Relaxed structures from a DFT study of these cases:
- a 2-atom Ag cluster on bare TiC(100)
- a single Ag adatom on bare TiC(100)
- a 3-atom Ag cluster on bare TiC(100)
- a 4-atom Ag cluster on bare TiC(100)
- a 5-atom Ag cluster on bare TiC(100)
- a 6-atom Ag cluster on bare TiC(100)

They can include metastable forms and reference structures, such as a clean host or a free molecule. Learned potentials proposed many of the starting structures, and made any amorphous part.

A slab (Ag6C52Ti52), relaxed in r2SCAN+rVV10 with the first 52 atoms held:
110
Lattice="11.0156 0 0 0 11.0156 0 0 0 25" pbc="T T F"
C 0 0 2
Ti 2.118 0.424 2
C 4.237 0.847 2
Ti 6.355 1.271 2
C 8.474 1.695 2
Ti 10.592 2.118 2
C 1.695 2.542 2
Ti 3.813 2.966 2
C 5.932 3.389 2
Ti 8.05 3.813 2
C 10.168 4.237 2
Ti 1.271 4.66 2
C 3.389 5.084 2
Ti 5.508 5.508 2
C 7.626 5.932 2
Ti 9.745 6.355 2
C 0.847 6.779 2
Ti 2.966 7.202 2
C 5.084 7.626 2
Ti 7.202 8.05 2
C 9.321 8.474 2
Ti 0.424 8.897 2
C 2.542 9.321 2
Ti 4.66 9.745 2
C 6.779 10.168 2
Ti 8.897 10.592 2
Ti 0 0 4.16
C 2.118 0.424 4.16
Ti 4.237 0.847 4.16
C 6.355 1.271 4.16
Ti 8.474 1.695 4.16
C 10.592 2.118 4.16
Ti 1.695 2.542 4.16
C 3.813 2.966 4.16
Ti 5.932 3.389 4.16
C 8.05 3.813 4.16
Ti 10.168 4.237 4.16
C 1.271 4.66 4.16
Ti 3.389 5.084 4.16
C 5.508 5.508 4.16
Ti 7.626 5.932 4.16
C 9.745 6.355 4.16
Ti 0.847 6.779 4.16
C 2.966 7.202 4.16
Ti 5.084 7.626 4.16
C 7.202 8.05 4.16
Ti 9.321 8.474 4.16
C 0.424 8.897 4.16
Ti 2.542 9.321 4.16
C 4.66 9.745 4.16
Ti 6.779 10.168 4.16
C 8.897 10.592 4.16
Ti 2.113 0.421 6.287
C 4.237 0.846 6.323
Ti 6.358 1.268 6.293
C 8.478 1.695 6.326
Ti 10.594 2.119 6.293
C 1.694 2.546 6.331
Ti 3.811 2.965 6.303
C 5.935 3.388 6.337
Ti 8.051 3.814 6.298
C 10.168 4.237 6.33
Ti 1.27 4.66 6.298
C 3.386 5.085 6.337
Ti 5.51 5.508 6.303
C 7.627 5.927 6.331
Ti 9.742 6.355 6.293
C 0.843 6.779 6.326
Ti 2.963 7.206 6.293
C 5.085 7.627 6.323
Ti 7.208 8.053 6.286
C 9.32 8.475 6.316
Ti 0.418 8.902 6.287
C 2.54 9.324 6.313
Ti 4.66 9.745 6.281
C 6.781 10.165 6.313
Ti 8.903 10.588 6.286
C 0.001 11.014 6.316
Ti 4.216 0.814 8.385
Ti 8.51 1.671 8.387
Ti 1.679 2.519 8.402
Ti 5.939 3.373 8.408
Ti 10.168 4.237 8.407
Ti 3.382 5.101 8.408
Ti 7.642 5.955 8.402
Ti 0.811 6.803 8.387
Ti 5.105 7.66 8.385
Ti 9.322 8.479 8.396
Ti 2.53 9.338 8.38
Ti 6.791 10.151 8.38
Ti -0.001 11.011 8.396
C 2.113 0.421 8.499
C 6.376 1.221 8.474
C 10.595 2.105 8.503
C 3.797 2.938 8.516
C 5.523 5.536 8.516
C 9.741 6.368 8.503
C 2.945 7.253 8.474
C 7.208 8.052 8.499
C 0.415 8.902 8.504
C 4.66 9.745 8.505
C 8.906 10.587 8.504
C 8.08 3.813 8.553
C 1.24 4.661 8.553
Ag 6.315 1.285 10.656
Ag 7.303 3.795 10.75
Ag 2.017 4.678 10.749
Ag 3.005 7.187 10.657
Ag 4.226 2.988 10.758
Ag 5.097 5.487 10.757

A slab (Ag6C52Ti52), relaxed in r2SCAN+rVV10 with the first 52 atoms held:
110
Lattice="11.0156 0 0 0 11.0156 0 0 0 25" pbc="T T F"
C 0 0 2
Ti 2.118 0.424 2
C 4.237 0.847 2
Ti 6.355 1.271 2
C 8.474 1.695 2
Ti 10.592 2.118 2
C 1.695 2.542 2
Ti 3.813 2.966 2
C 5.932 3.389 2
Ti 8.05 3.813 2
C 10.168 4.237 2
Ti 1.271 4.66 2
C 3.389 5.084 2
Ti 5.508 5.508 2
C 7.626 5.932 2
Ti 9.745 6.355 2
C 0.847 6.779 2
Ti 2.966 7.202 2
C 5.084 7.626 2
Ti 7.202 8.05 2
C 9.321 8.474 2
Ti 0.424 8.897 2
C 2.542 9.321 2
Ti 4.66 9.745 2
C 6.779 10.168 2
Ti 8.897 10.592 2
Ti 0 0 4.16
C 2.118 0.424 4.16
Ti 4.237 0.847 4.16
C 6.355 1.271 4.16
Ti 8.474 1.695 4.16
C 10.592 2.118 4.16
Ti 1.695 2.542 4.16
C 3.813 2.966 4.16
Ti 5.932 3.389 4.16
C 8.05 3.813 4.16
Ti 10.168 4.237 4.16
C 1.271 4.66 4.16
Ti 3.389 5.084 4.16
C 5.508 5.508 4.16
Ti 7.626 5.932 4.16
C 9.745 6.355 4.16
Ti 0.847 6.779 4.16
C 2.966 7.202 4.16
Ti 5.084 7.626 4.16
C 7.202 8.05 4.16
Ti 9.321 8.474 4.16
C 0.424 8.897 4.16
Ti 2.542 9.321 4.16
C 4.66 9.745 4.16
Ti 6.779 10.168 4.16
C 8.897 10.592 4.16
C 11.013 0.002 6.323
Ti 2.114 0.429 6.293
C 4.235 0.846 6.325
Ti 6.356 1.271 6.29
C 8.476 1.695 6.321
Ti 10.593 2.119 6.293
C 1.693 2.54 6.318
Ti 3.809 2.962 6.289
C 5.932 3.389 6.319
Ti 8.054 3.811 6.288
C 10.17 4.238 6.318
Ti 1.266 4.657 6.292
C 3.387 5.082 6.328
Ti 5.508 5.497 6.29
C 7.627 5.928 6.324
Ti 9.75 6.352 6.289
C 0.848 6.78 6.325
Ti 2.959 7.202 6.294
C 5.08 7.623 6.336
Ti 7.212 8.051 6.299
C 9.322 8.477 6.33
Ti 0.422 8.901 6.295
C 2.543 9.321 6.332
Ti 4.657 9.753 6.295
C 6.781 10.17 6.321
Ti 8.899 10.597 6.293
Ti 0.003 0.013 8.401
Ti 4.227 0.87 8.396
Ti 8.483 1.716 8.392
Ti 1.688 2.542 8.397
Ti 5.936 3.369 8.388
Ti 10.174 4.233 8.396
Ti 3.364 5.05 8.389
Ti 7.656 5.907 8.388
Ti 0.832 6.774 8.398
Ti 5.082 7.615 8.373
Ti 9.348 8.469 8.402
Ti 2.516 9.348 8.4
Ti 6.782 10.193 8.389
C 2.111 0.43 8.506
C 6.356 1.288 8.495
C 10.595 2.127 8.502
C 3.805 2.959 8.502
C 8.06 3.807 8.499
C 1.266 4.653 8.503
C 5.507 5.468 8.504
C 9.749 6.352 8.508
C 2.935 7.193 8.521
C 7.22 8.021 8.475
C 0.419 8.903 8.506
C 4.644 9.76 8.527
C 8.915 10.615 8.551
Ag 5.519 5.763 10.673
Ag 3.322 7.433 10.673
Ag 7.216 8.037 10.674
Ag 5.169 9.837 10.713
Ag 7.963 10.638 10.764
Ag 5.269 7.768 12.552

A slab (Ag6C52Ti52), relaxed in r2SCAN+rVV10 with the first 52 atoms held:
110
Lattice="11.0156 0 0 0 11.0156 0 0 0 25" pbc="T T F"
C 0 0 2
Ti 2.118 0.424 2
C 4.237 0.847 2
Ti 6.355 1.271 2
C 8.474 1.695 2
Ti 10.592 2.118 2
C 1.695 2.542 2
Ti 3.813 2.966 2
C 5.932 3.389 2
Ti 8.05 3.813 2
C 10.168 4.237 2
Ti 1.271 4.66 2
C 3.389 5.084 2
Ti 5.508 5.508 2
C 7.626 5.932 2
Ti 9.745 6.355 2
C 0.847 6.779 2
Ti 2.966 7.202 2
C 5.084 7.626 2
Ti 7.202 8.05 2
C 9.321 8.474 2
Ti 0.424 8.897 2
C 2.542 9.321 2
Ti 4.66 9.745 2
C 6.779 10.168 2
Ti 8.897 10.592 2
Ti 0 0 4.16
C 2.118 0.424 4.16
Ti 4.237 0.847 4.16
C 6.355 1.271 4.16
Ti 8.474 1.695 4.16
C 10.592 2.118 4.16
Ti 1.695 2.542 4.16
C 3.813 2.966 4.16
Ti 5.932 3.389 4.16
C 8.05 3.813 4.16
Ti 10.168 4.237 4.16
C 1.271 4.66 4.16
Ti 3.389 5.084 4.16
C 5.508 5.508 4.16
Ti 7.626 5.932 4.16
C 9.745 6.355 4.16
Ti 0.847 6.779 4.16
C 2.966 7.202 4.16
Ti 5.084 7.626 4.16
C 7.202 8.05 4.16
Ti 9.321 8.474 4.16
C 0.424 8.897 4.16
Ti 2.542 9.321 4.16
C 4.66 9.745 4.16
Ti 6.779 10.168 4.16
C 8.897 10.592 4.16
C 11.013 0.002 6.322
Ti 2.114 0.429 6.292
C 4.236 0.846 6.323
Ti 6.356 1.271 6.289
C 8.476 1.695 6.32
Ti 10.593 2.119 6.292
C 1.693 2.541 6.317
Ti 3.81 2.962 6.288
C 5.932 3.389 6.318
Ti 8.054 3.811 6.287
C 10.169 4.238 6.317
Ti 1.266 4.657 6.291
C 3.387 5.082 6.327
Ti 5.508 5.497 6.29
C 7.627 5.928 6.323
Ti 9.75 6.353 6.287
C 0.848 6.78 6.324
Ti 2.958 7.202 6.293
C 5.08 7.624 6.335
Ti 7.211 8.051 6.297
C 9.322 8.477 6.329
Ti 0.422 8.901 6.294
C 2.543 9.321 6.33
Ti 4.658 9.753 6.293
C 6.781 10.17 6.319
Ti 8.899 10.597 6.292
Ti 0.003 0.012 8.4
Ti 4.227 0.87 8.395
Ti 8.483 1.715 8.391
Ti 1.688 2.541 8.397
Ti 5.936 3.369 8.388
Ti 10.173 4.233 8.395
Ti 3.364 5.05 8.389
Ti 7.655 5.908 8.388
Ti 0.832 6.774 8.398
Ti 5.082 7.616 8.373
Ti 9.348 8.469 8.4
Ti 2.517 9.347 8.399
Ti 6.783 10.192 8.389
C 2.112 0.431 8.507
C 6.357 1.287 8.498
C 10.595 2.126 8.503
C 3.805 2.959 8.502
C 8.06 3.808 8.501
C 1.266 4.653 8.504
C 5.508 5.469 8.504
C 9.749 6.352 8.508
C 2.935 7.194 8.52
C 7.221 8.022 8.477
C 0.419 8.903 8.507
C 4.643 9.759 8.527
C 8.915 10.614 8.55
Ag 5.522 5.771 10.672
Ag 3.32 7.435 10.672
Ag 7.21 8.058 10.674
Ag 5.16 9.853 10.716
Ag 7.926 10.67 10.773
Ag 5.263 7.774 12.55

A slab (Ag6C52Ti52), relaxed in RPBE with the first 52 atoms held:
110
Lattice="11.0156 0 0 0 11.0156 0 0 0 25" pbc="T T F"
C 0 0 2
Ti 2.118 0.424 2
C 4.237 0.847 2
Ti 6.355 1.271 2
C 8.474 1.695 2
Ti 10.592 2.118 2
C 1.695 2.542 2
Ti 3.813 2.966 2
C 5.932 3.389 2
Ti 8.05 3.813 2
C 10.168 4.237 2
Ti 1.271 4.66 2
C 3.389 5.084 2
Ti 5.508 5.508 2
C 7.626 5.932 2
Ti 9.745 6.355 2
C 0.847 6.779 2
Ti 2.966 7.202 2
C 5.084 7.626 2
Ti 7.202 8.05 2
C 9.321 8.474 2
Ti 0.424 8.897 2
C 2.542 9.321 2
Ti 4.66 9.745 2
C 6.779 10.168 2
Ti 8.897 10.592 2
Ti 0 0 4.16
C 2.118 0.424 4.16
Ti 4.237 0.847 4.16
C 6.355 1.271 4.16
Ti 8.474 1.695 4.16
C 10.592 2.118 4.16
Ti 1.695 2.542 4.16
C 3.813 2.966 4.16
Ti 5.932 3.389 4.16
C 8.05 3.813 4.16
Ti 10.168 4.237 4.16
C 1.271 4.66 4.16
Ti 3.389 5.084 4.16
C 5.508 5.508 4.16
Ti 7.626 5.932 4.16
C 9.745 6.355 4.16
Ti 0.847 6.779 4.16
C 2.966 7.202 4.16
Ti 5.084 7.626 4.16
C 7.202 8.05 4.16
Ti 9.321 8.474 4.16
C 0.424 8.897 4.16
Ti 2.542 9.321 4.16
C 4.66 9.745 4.16
Ti 6.779 10.168 4.16
C 8.897 10.592 4.16
Ti 2.118 0.424 6.314
Ti 6.357 1.269 6.337
Ti 10.592 2.118 6.324
C 1.695 2.542 6.346
Ti 3.808 2.968 6.311
Ti 8.051 3.812 6.322
Ti 1.275 4.662 6.312
C 3.387 5.082 6.341
Ti 5.503 5.506 6.309
C 7.626 5.932 6.345
Ti 9.749 6.357 6.309
C 0.85 6.781 6.341
Ti 2.962 7.2 6.312
Ti 7.201 8.051 6.322
Ti 0.429 8.895 6.312
C 2.542 9.321 6.346
Ti 4.661 9.745 6.324
Ti 8.896 10.594 6.337
C 11.014 0.003 6.358
C 4.238 0.845 6.358
C 8.476 1.696 6.381
C 5.932 3.388 6.355
C 10.17 4.239 6.352
C 5.082 7.624 6.352
C 9.321 8.475 6.355
C 6.777 10.167 6.381
Ti 4.208 0.864 8.449
Ti 1.706 2.549 8.443
Ti 5.901 3.411 8.442
Ti 10.198 4.271 8.436
Ti 3.381 5.085 8.443
Ti 7.626 5.931 8.432
Ti 0.855 6.778 8.443
Ti 5.055 7.592 8.436
Ti 9.351 8.451 8.442
Ti 2.531 9.314 8.443
Ti 0.029 10.999 8.449
Ti 8.483 1.712 8.498
Ti 6.769 10.15 8.498
C 2.118 0.424 8.571
C 6.329 1.29 8.59
C 10.634 2.137 8.594
C 3.806 2.972 8.569
C 8.051 3.857 8.566
C 1.277 4.67 8.565
C 5.49 5.505 8.563
C 9.762 6.358 8.563
C 2.959 7.193 8.566
C 7.201 8.006 8.567
C 0.43 8.891 8.569
C 4.619 9.726 8.594
C 8.924 10.572 8.591
Ag 8.02 3.66 10.822
Ag 7.235 8.204 10.827
Ag 6.559 1.279 10.889
Ag 10.21 1.955 10.856
Ag 5.043 9.908 10.858
Ag 8.686 10.591 10.89

A slab (Ag6C52Ti52), relaxed in PBEsol with the first 52 atoms held:
110
Lattice="11.0156 0 0 0 11.0156 0 0 0 25" pbc="T T F"
C 0 0 2
Ti 2.118 0.424 2
C 4.237 0.847 2
Ti 6.355 1.271 2
C 8.474 1.695 2
Ti 10.592 2.118 2
C 1.695 2.542 2
Ti 3.813 2.966 2
C 5.932 3.389 2
Ti 8.05 3.813 2
C 10.168 4.237 2
Ti 1.271 4.66 2
C 3.389 5.084 2
Ti 5.508 5.508 2
C 7.626 5.932 2
Ti 9.745 6.355 2
C 0.847 6.779 2
Ti 2.966 7.202 2
C 5.084 7.626 2
Ti 7.202 8.05 2
C 9.321 8.474 2
Ti 0.424 8.897 2
C 2.542 9.321 2
Ti 4.66 9.745 2
C 6.779 10.168 2
Ti 8.897 10.592 2
Ti 0 0 4.16
C 2.118 0.424 4.16
Ti 4.237 0.847 4.16
C 6.355 1.271 4.16
Ti 8.474 1.695 4.16
C 10.592 2.118 4.16
Ti 1.695 2.542 4.16
C 3.813 2.966 4.16
Ti 5.932 3.389 4.16
C 8.05 3.813 4.16
Ti 10.168 4.237 4.16
C 1.271 4.66 4.16
Ti 3.389 5.084 4.16
C 5.508 5.508 4.16
Ti 7.626 5.932 4.16
C 9.745 6.355 4.16
Ti 0.847 6.779 4.16
C 2.966 7.202 4.16
Ti 5.084 7.626 4.16
C 7.202 8.05 4.16
Ti 9.321 8.474 4.16
C 0.424 8.897 4.16
Ti 2.542 9.321 4.16
C 4.66 9.745 4.16
Ti 6.779 10.168 4.16
C 8.897 10.592 4.16
C 0.001 0.002 6.303
Ti 2.118 0.424 6.268
C 4.236 0.846 6.303
Ti 6.353 1.271 6.284
C 8.476 1.698 6.315
Ti 10.595 2.119 6.278
C 1.695 2.542 6.295
Ti 3.806 2.97 6.265
C 5.93 3.39 6.3
Ti 8.051 3.815 6.274
C 10.171 4.24 6.3
Ti 1.275 4.663 6.266
C 3.387 5.082 6.29
Ti 5.502 5.506 6.263
C 7.626 5.931 6.293
Ti 9.75 6.357 6.264
C 0.85 6.78 6.29
Ti 2.961 7.2 6.266
C 5.081 7.623 6.3
Ti 7.202 8.048 6.274
C 9.322 8.473 6.3
Ti 0.431 8.893 6.265
C 2.542 9.32 6.295
Ti 4.658 9.744 6.278
C 6.776 10.165 6.315
Ti 8.9 10.592 6.284
Ti 5.896 3.413 8.348
Ti 10.2 4.272 8.345
Ti 3.381 5.085 8.349
Ti 7.626 5.932 8.342
Ti 0.856 6.778 8.349
Ti 5.053 7.591 8.345
Ti 9.356 8.45 8.348
Ti 4.205 0.866 8.354
Ti 8.48 1.71 8.373
Ti 1.706 2.55 8.351
C 8.05 3.862 8.449
C 7.202 8.001 8.448
Ti 2.53 9.313 8.351
Ti 6.773 10.153 8.373
Ti 0.032 10.997 8.354
C 2.118 0.424 8.464
C 6.323 1.293 8.461
C 10.637 2.137 8.48
C 3.806 2.972 8.461
C 1.277 4.67 8.459
C 5.49 5.505 8.459
C 9.763 6.357 8.459
C 2.96 7.193 8.459
C 0.43 8.891 8.461
C 4.615 9.726 8.48
C 8.929 10.57 8.462
Ag 6.587 1.247 10.64
Ag 10.13 1.907 10.611
Ag 8.007 3.553 10.581
Ag 7.246 8.308 10.579
Ag 5.123 9.955 10.611
Ag 8.662 10.616 10.642

A slab (Ag6C52Ti52), relaxed in RPBE with the first 52 atoms held:
110
Lattice="11.0156 0 0 0 11.0156 0 0 0 25" pbc="T T F"
C 0 0 2
Ti 2.118 0.424 2
C 4.237 0.847 2
Ti 6.355 1.271 2
C 8.474 1.695 2
Ti 10.592 2.118 2
C 1.695 2.542 2
Ti 3.813 2.966 2
C 5.932 3.389 2
Ti 8.05 3.813 2
C 10.168 4.237 2
Ti 1.271 4.66 2
C 3.389 5.084 2
Ti 5.508 5.508 2
C 7.626 5.932 2
Ti 9.745 6.355 2
C 0.847 6.779 2
Ti 2.966 7.202 2
C 5.084 7.626 2
Ti 7.202 8.05 2
C 9.321 8.474 2
Ti 0.424 8.897 2
C 2.542 9.321 2
Ti 4.66 9.745 2
C 6.779 10.168 2
Ti 8.897 10.592 2
Ti 0 0 4.16
C 2.118 0.424 4.16
Ti 4.237 0.847 4.16
C 6.355 1.271 4.16
Ti 8.474 1.695 4.16
C 10.592 2.118 4.16
Ti 1.695 2.542 4.16
C 3.813 2.966 4.16
Ti 5.932 3.389 4.16
C 8.05 3.813 4.16
Ti 10.168 4.237 4.16
C 1.271 4.66 4.16
Ti 3.389 5.084 4.16
C 5.508 5.508 4.16
Ti 7.626 5.932 4.16
C 9.745 6.355 4.16
Ti 0.847 6.779 4.16
C 2.966 7.202 4.16
Ti 5.084 7.626 4.16
C 7.202 8.05 4.16
Ti 9.321 8.474 4.16
C 0.424 8.897 4.16
Ti 2.542 9.321 4.16
C 4.66 9.745 4.16
Ti 6.779 10.168 4.16
C 8.897 10.592 4.16
C 11.014 0.002 6.346
Ti 2.114 0.428 6.318
Ti 6.358 1.267 6.319
C 8.475 1.695 6.347
Ti 10.593 2.119 6.316
C 1.693 2.54 6.344
Ti 3.811 2.963 6.314
C 5.932 3.39 6.348
Ti 8.053 3.811 6.315
C 10.169 4.238 6.345
Ti 1.266 4.657 6.317
Ti 5.508 5.499 6.317
Ti 9.748 6.354 6.315
Ti 2.959 7.202 6.319
Ti 7.209 8.054 6.33
Ti 0.423 8.901 6.319
Ti 4.662 9.752 6.328
Ti 8.897 10.595 6.319
C 4.237 0.845 6.353
C 3.388 5.083 6.356
C 7.625 5.931 6.358
C 0.848 6.78 6.352
C 5.082 7.624 6.373
C 9.32 8.476 6.356
C 2.544 9.32 6.361
C 6.781 10.17 6.361
Ti 11.013 0.011 8.449
Ti 4.226 0.871 8.447
Ti 8.485 1.709 8.444
Ti 1.687 2.541 8.447
Ti 5.937 3.37 8.44
Ti 10.172 4.232 8.446
Ti 3.365 5.051 8.443
Ti 0.829 6.773 8.448
Ti 5.08 7.616 8.442
Ti 7.654 5.911 8.452
Ti 9.348 8.474 8.45
Ti 2.517 9.346 8.457
Ti 6.798 10.194 8.483
C 2.11 0.432 8.576
C 6.359 1.29 8.57
C 10.593 2.124 8.571
C 3.804 2.959 8.569
C 8.062 3.807 8.569
C 1.265 4.651 8.571
C 5.507 5.472 8.587
C 9.751 6.351 8.575
C 2.936 7.191 8.597
C 7.222 8.031 8.569
C 0.417 8.903 8.573
C 4.641 9.761 8.596
C 8.915 10.61 8.599
Ag 5.547 5.718 10.812
Ag 3.215 7.373 10.814
Ag 7.203 8.12 10.825
Ag 4.971 9.829 10.848
Ag 7.633 10.853 11.123
Ag 5.193 7.72 12.784

A slab (Ag6C52Ti52), relaxed in PBEsol with the first 52 atoms held:
110
Lattice="11.0156 0 0 0 11.0156 0 0 0 25" pbc="T T F"
C 0 0 2
Ti 2.118 0.424 2
C 4.237 0.847 2
Ti 6.355 1.271 2
C 8.474 1.695 2
Ti 10.592 2.118 2
C 1.695 2.542 2
Ti 3.813 2.966 2
C 5.932 3.389 2
Ti 8.05 3.813 2
C 10.168 4.237 2
Ti 1.271 4.66 2
C 3.389 5.084 2
Ti 5.508 5.508 2
C 7.626 5.932 2
Ti 9.745 6.355 2
C 0.847 6.779 2
Ti 2.966 7.202 2
C 5.084 7.626 2
Ti 7.202 8.05 2
C 9.321 8.474 2
Ti 0.424 8.897 2
C 2.542 9.321 2
Ti 4.66 9.745 2
C 6.779 10.168 2
Ti 8.897 10.592 2
Ti 0 0 4.16
C 2.118 0.424 4.16
Ti 4.237 0.847 4.16
C 6.355 1.271 4.16
Ti 8.474 1.695 4.16
C 10.592 2.118 4.16
Ti 1.695 2.542 4.16
C 3.813 2.966 4.16
Ti 5.932 3.389 4.16
C 8.05 3.813 4.16
Ti 10.168 4.237 4.16
C 1.271 4.66 4.16
Ti 3.389 5.084 4.16
C 5.508 5.508 4.16
Ti 7.626 5.932 4.16
C 9.745 6.355 4.16
Ti 0.847 6.779 4.16
C 2.966 7.202 4.16
Ti 5.084 7.626 4.16
C 7.202 8.05 4.16
Ti 9.321 8.474 4.16
C 0.424 8.897 4.16
Ti 2.542 9.321 4.16
C 4.66 9.745 4.16
Ti 6.779 10.168 4.16
C 8.897 10.592 4.16
C 11.013 0.002 6.298
Ti 2.114 0.429 6.271
C 4.235 0.847 6.299
Ti 6.356 1.272 6.268
C 8.476 1.695 6.296
Ti 10.593 2.119 6.27
C 1.693 2.541 6.292
Ti 3.81 2.963 6.268
C 5.932 3.388 6.294
Ti 8.054 3.811 6.267
C 10.17 4.238 6.292
Ti 1.266 4.658 6.27
C 3.387 5.082 6.303
Ti 5.508 5.496 6.272
C 7.627 5.927 6.299
Ti 9.75 6.352 6.267
C 0.847 6.78 6.3
Ti 2.958 7.202 6.276
C 5.08 7.623 6.309
Ti 7.212 8.05 6.278
C 9.323 8.477 6.305
Ti 0.423 8.901 6.273
C 2.543 9.321 6.307
Ti 4.656 9.753 6.275
C 6.782 10.171 6.293
Ti 8.9 10.597 6.274
Ti 5.936 3.369 8.347
Ti 5.083 7.616 8.332
Ti 6.78 10.193 8.342
Ti 0.005 0.013 8.357
Ti 4.227 0.872 8.354
Ti 8.483 1.716 8.351
Ti 1.688 2.542 8.352
Ti 10.174 4.232 8.35
Ti 3.363 5.051 8.35
Ti 7.656 5.905 8.351
Ti 0.83 6.774 8.356
C 7.222 8.02 8.429
Ti 9.35 8.469 8.361
Ti 2.515 9.348 8.36
C 2.111 0.433 8.466
C 6.356 1.289 8.456
C 10.595 2.128 8.462
C 3.804 2.96 8.461
C 8.062 3.806 8.459
C 1.265 4.652 8.462
C 5.507 5.465 8.459
C 9.751 6.351 8.467
C 2.932 7.192 8.479
C 0.419 8.904 8.465
C 4.642 9.764 8.481
C 8.918 10.616 8.515
Ag 5.53 5.775 10.584
Ag 3.335 7.44 10.589
Ag 7.21 8.027 10.586
Ag 5.162 9.81 10.62
Ag 7.976 10.614 10.669
Ag 5.277 7.768 12.461
